Relaxed structures: Bi2Se3 on MoTe2

In the stack, the two sheets are strained by up to about 3% to share a cell.

The stack (Bi6Mo4Se9Te8), relaxed in r2SCAN+rVV10:
27
Lattice="7.12 0 0 -3.56 6.1661 0 0 0 28.194" pbc="T T F"
Te 0.001 2.055 7.007
Te 3.561 2.055 7.007
Te -1.78 5.137 7.007
Te 1.778 5.14 7.007
Mo 3.555 0.002 8.797
Mo 1.785 3.086 8.795
Mo 5.34 3.081 8.797
Mo 3.56 6.163 8.794
Te 0.01 2.054 10.576
Te 3.562 2.057 10.594
Te -1.784 5.132 10.588
Te 1.773 5.145 10.583
Se 2.687 0.174 14.168
Se -0.889 2.23 14.178
Se 2.691 4.272 14.171
Bi 0.311 0.168 15.748
Bi 3.87 2.226 15.747
Bi 0.309 4.282 15.748
Se 5.059 0.167 17.69
Se 1.492 2.224 17.692
Se -2.062 4.284 17.69
Bi 2.683 0.17 19.638
Bi -0.875 2.225 19.638
Bi 2.682 4.281 19.638
Se 0.31 0.171 21.205
Se 3.87 2.226 21.204
Se 0.31 4.28 21.206
